Relaxed surfaces of InGaAu2Te4 (I-4)

Miller indices refer to the conventional cell with roughly a = 6.2 Å, c = 12.8 Å. A slab's termination, or an adsorbate's site, needn't be the most stable one. Unless it was free, the lattice is the bulk crystal's, which may come from another functional.

A (001) slab (4 Au, 2 Ga, 2 In and 8 Te atoms), relaxed in r2SCAN:
16
Lattice="6.2045 0 0 0 6.2045 0 0 0 25.4379" pbc="T T F"
Au 0 0 7.284
Te 1.882 1.713 7.546
Te 4.323 4.491 7.546
Ga 3.102 0 9.216
In 0 3.102 9.226
Te 4.808 1.216 10.897
Te 1.397 4.988 10.897
Au 3.102 3.102 11.291
Au 3.102 3.102 14.147
Te 1.216 1.397 14.541
Te 4.988 4.808 14.541
In 3.102 0 16.212
Ga 0 3.102 16.222
Te 4.491 1.882 17.892
Te 1.713 4.323 17.892
Au 0 0 18.154

A (105) slab (10 Au, 5 Ga, 5 In and 20 Te atoms), relaxed in r2SCAN with the first 16 atoms held:
40
Lattice="6.2045 0 0 -3.1022 17.0086 0 0 0 27.775" pbc="T T F"
Te 4.988 0.85 11.564
In 0 12.782 12.014
Te 1.39 8.157 12.261
Au 0 16.456 12.62
Au 3.102 6.278 12.681
Te -1.886 14.736 12.968
Ga 3.102 9.953 13.287
Te 4.814 4.718 13.809
Te 1.886 12.2 14.109
In 0 7.124 14.56
Te 1.39 2.499 14.807
Au 3.102 0.62 15.227
Au 0 10.798 15.165
Te 4.319 9.077 15.514
Ga 3.102 4.294 15.832
Te 1.712 16.068 16.354
Te 4.42 2.606 7.33
Au -0.09 0.725 7.752
Te -1.482 16.052 8.662
Ga -0.525 4.254 8.968
Te -0.998 6.703 9.078
In 3.025 1.36 9.53
Te 1.36 13.824 9.703
Au 3.278 5.211 10.003
Au 3.082 11.998 10.236
Te 1.412 3.461 10.615
Ga 3.077 15.593 10.747
Te -1.399 10.392 11.245
Te 1.875 6.531 16.673
In -0.026 1.488 17.089
Te -1.531 13.764 17.218
Au -0.011 5.07 17.612
Au 0.154 11.847 17.834
Te 4.293 3.409 18.071
Ga -0.056 15.695 18.344
Te 1.974 10.266 18.835
In 2.603 12.88 18.943
Te 1.794 0.861 19.232
Au 3.02 16.374 20.136
Te 1.12 14.698 20.539
